Relaxed surfaces of MnTeIr (F-43m)

Miller indices refer to the conventional cell with roughly a = 6.2 Å. A slab's termination, or an adsorbate's site, needn't be the most stable one. Unless it was free, the lattice is the bulk crystal's, which may come from another functional.

A (111) slab (4 Ir, 4 Mn and 4 Te atoms, net moment 16.3 μB), relaxed in r2SCAN with the first 6 atoms held:
12
Lattice="4.3542 0 0 -2.1771 3.7709 0 0 0 26.7632" pbc="T T F"
Te 2.177 1.257 10.715
Ir 0 0 11.604
Mn 0 2.514 12.493
Te 0 0 14.27
Ir 0 2.514 15.159
Mn 2.177 1.257 16.048
Te 0 2.514 7.153
Ir 2.177 1.257 8.143
Mn 0 0 8.892
Te 0 2.514 17.882
Ir 2.177 1.257 18.625
Mn 0 0 19.491

A (110) slab (5 Ir, 5 Mn and 5 Te atoms, net moment 20.1 μB), relaxed in r2SCAN:
15
Lattice="4.3542 0 0 0 6.1578 0 0 0 23.0284" pbc="T T F"
Te 0 3.117 6.994
Mn 0 0.108 7.268
Ir 2.177 1.561 7.413
Ir 0 4.593 9.337
Mn 2.177 3.078 9.37
Te 2.177 6.086 9.361
Ir 2.177 1.483 11.514
Te 0 3.04 11.514
Mn 0 6.111 11.514
Mn 2.177 3.078 13.658
Ir 0 4.593 13.691
Te 2.177 6.086 13.667
Ir 2.177 1.561 15.615
Mn 0 0.108 15.76
Te 0 3.117 16.034

A (331) slab (8 Ir, 8 Mn and 8 Te atoms, net moment 32.4 μB), relaxed in r2SCAN with the first 10 atoms held:
24
Lattice="4.3542 0 0 2.1771 9.4898 0 0 0 24.9152" pbc="T T F"
Ir 2.177 8.491 10.339
Mn 4.354 6.992 10.692
Te 4.354 3.996 11.398
Ir 2.177 2.497 11.751
Mn 4.354 0.999 12.104
Te 2.177 7.492 12.811
Ir 4.354 5.994 13.164
Mn 2.177 4.495 13.517
Te 2.177 1.498 14.223
Ir 0 0 14.577
Te 4.354 3.024 7.09
Ir 2.177 1.635 7.818
Mn 4.354 0.196 7.982
Te 2.177 6.531 8.468
Ir 4.354 5.013 9.024
Mn 2.177 3.612 9.314
Te 2.177 0.463 10.067
Mn 4.354 8.036 14.861
Te 4.354 4.988 15.689
Ir 2.177 3.552 15.874
Mn 4.354 2.02 16.321
Ir 4.354 7.104 17.134
Te 2.177 8.712 17.231
Mn 2.177 5.746 17.477

A (211) slab (9 Ir, 9 Mn and 9 Te atoms, net moment 37.4 μB), relaxed in r2SCAN with the first 12 atoms held:
27
Lattice="4.3542 0 0 0 10.6656 0 0 0 25.6326" pbc="T T F"
Te 2.177 1.778 10.931
Ir 2.177 4.444 10.931
Mn 2.177 7.11 10.931
Ir 0 0.889 12.188
Mn 0 3.555 12.188
Te 0 8.888 12.188
Mn 2.177 0 13.445
Te 2.177 5.333 13.445
Ir 2.177 7.999 13.445
Te 0 1.778 14.702
Ir 0 4.444 14.702
Mn 0 7.11 14.702
Te 0 1.531 7.131
Ir 0 4.047 7.492
Te 2.177 8.79 8.368
Ir 2.177 0.792 8.526
Mn 2.177 3.408 8.461
Te 0 5.368 9.678
Ir 0 8.033 9.747
Mn 0 10.611 9.67
Ir 2.177 0.884 15.863
Mn 2.177 3.529 15.96
Te 2.177 8.932 16.008
Ir 0 7.883 17.067
Mn 0 10.615 17.087
Te 0 5.151 17.369
Mn 2.177 6.762 17.955
